Relaxed structures: Mo0.25W0.75Se2 on WSe2

In the stack, the two sheets are strained by up to about 3% to share a cell.

The stack (Mo3Se50W22), relaxed in r2SCAN+rVV10:
75
Lattice="11.6859 0 0 5.8429 10.1203 0 0 0 24.2198" pbc="T T F"
Se 6.742 0.26 6.976
Se 3.596 1.038 6.976
Se 12.135 1.817 6.976
Se 8.989 2.595 6.976
Se 5.843 3.373 6.977
Se 2.697 4.152 6.976
Se 11.236 4.931 6.976
Se 8.09 5.709 6.976
Se 4.944 6.487 6.976
Se 13.483 7.266 6.976
Se 10.338 8.044 6.976
Se 7.191 8.823 6.975
Se 15.731 9.601 6.975
W -0.001 0 8.665
W 8.539 0.778 8.667
W 5.394 1.558 8.668
W 2.246 2.336 8.667
W 10.786 3.114 8.667
W 7.641 3.893 8.668
W 4.495 4.67 8.668
W 13.034 5.449 8.668
W 9.889 6.228 8.667
W 6.743 7.006 8.665
W 15.281 7.783 8.666
W 12.136 8.563 8.668
W 8.99 9.343 8.665
Se 6.741 0.258 10.36
Se 3.593 1.041 10.357
Se 12.132 1.817 10.355
Se 8.988 2.594 10.36
Se 5.844 3.374 10.361
Se 2.695 4.152 10.36
Se 11.236 4.931 10.361
Se 8.094 5.711 10.357
Se 4.947 6.486 10.355
Se 13.484 7.264 10.36
Se 10.339 8.047 10.358
Se 7.192 8.824 10.351
Se 15.73 9.598 10.354
Se 4.208 0.168 13.915
Se 10.046 0.174 13.914
Se 1.289 1.859 13.913
Se 7.128 1.855 13.908
Se 4.203 3.543 13.908
Se 10.049 3.544 13.913
Se 7.125 5.23 13.911
Se 12.971 5.229 13.907
Se 4.202 6.918 13.917
Se 10.045 6.913 13.91
Se 7.127 8.6 13.917
Se 12.97 8.608 13.909
Mo 0.31 0.171 15.556
W 6.161 0.17 15.555
W 3.229 1.864 15.555
W 9.071 1.851 15.555
Mo 6.152 3.543 15.555
W 12.005 3.543 15.554
W 3.227 5.223 15.554
W 9.071 5.237 15.555
W 6.16 6.916 15.556
Mo 11.996 6.917 15.554
W 9.071 8.595 15.555
W 14.913 8.611 15.554
Se 4.205 0.17 17.194
Se 10.046 0.17 17.198
Se 1.285 1.858 17.198
Se 7.129 1.854 17.198
Se 4.203 3.543 17.198
Se 10.049 3.544 17.194
Se 7.128 5.233 17.198
Se 12.971 5.228 17.198
Se 4.205 6.917 17.194
Se 10.046 6.917 17.198
Se 7.128 8.601 17.199
Se 12.971 8.606 17.198
